Relaxed structures from a DFT study of gaseous Fe(OH); name: hydroxoiron

They can include metastable forms and fragments. An ion may have rearranged or come apart. Learned potentials proposed many of the starting structures.

The neutral form of Fe(OH) (1 Fe, 1 H and 1 O atoms, sextet), relaxed in ωB97X-D3(BJ):
3
pbc="F F F"
Fe -0.634 0.397 -1.235
O 0.012 0.112 0.42
H 0.621 -0.509 0.816

The cation of Fe(OH) (1 Fe, 1 H and 1 O atoms, charge +1, quintet), relaxed in ωB97X-D3(BJ):
3
pbc="F F F"
Fe 0.31 -0.63 -1.23
O -0.152 -0.049 0.301
H -0.158 0.679 0.93

The anion of Fe(OH) (1 Fe, 1 H and 1 O atoms, charge -1, quintet), relaxed in ωB97X-D3(BJ):
3
pbc="F F F"
Fe -0.614 0.363 -1.218
O -0.016 0.17 0.55
H 0.631 -0.532 0.668
